Relaxed structures: P-3m1 MgBr2(0001) on P-3m1 Er2O2Se(0001)

1 cell of MgBr2(0001) on 1 of Er2O2Se(0001), with [1-210] along [11-20]; the film is strained by −1.5% and −1.5% in the plane and +1.1% along its normal. The learned potential PET-MAD placed the film on the substrate, for up to three pairs of terminations. DFT then relaxed up to 6 Å on each side of the interface, with the rest of the substrate held and the rest of the film rigid, and the same atoms of each slab alone.

The interface (6 Br, 6 Er, 3 Mg, 6 O and 3 Se atoms), relaxed in r2SCAN+rVV10:
24
Lattice="3.7672 0 0 -1.8836 3.2625 0 0 0 50.4" pbc="T T F"
O 0 2.175 6.598
Er 1.882 1.087 7.182
Se 0 0.002 9.187
Er -0.004 2.174 11.19
O 1.884 1.087 11.782
O 0 2.175 13.465
Er 1.884 1.087 14.022
Se 0 0 15.979
Er 0 2.175 17.937
O 1.884 1.087 18.493
O 0 2.175 20.177
Er 1.884 1.088 20.738
Se 0.002 0.003 22.699
Er 0.004 2.181 24.661
O 1.888 1.093 25.223
Br 0.028 2.208 28.057
Mg 1.912 1.122 29.572
Br 0.029 0.035 31.093
Br 0.037 2.23 34.394
Mg 1.921 1.142 35.911
Br 0.037 0.055 37.428
Br 0.039 2.226 40.737
Mg 1.921 1.137 42.255
Br 0.039 0.052 43.78

The strained slab of P-3m1 MgBr2(0001) alone (6 Br and 3 Mg atoms), relaxed in r2SCAN+rVV10:
9
Lattice="3.7672 0 0 -1.8836 3.2625 0 0 0 28.8" pbc="T T F"
Br 0.043 2.238 6.537
Mg 1.925 1.152 8.062
Br 0.043 0.063 9.578
Br 0.043 2.238 12.877
Mg 1.927 1.151 14.394
Br 0.043 0.063 15.911
Br 0.045 2.234 19.22
Mg 1.928 1.145 20.738
Br 0.045 0.06 22.263
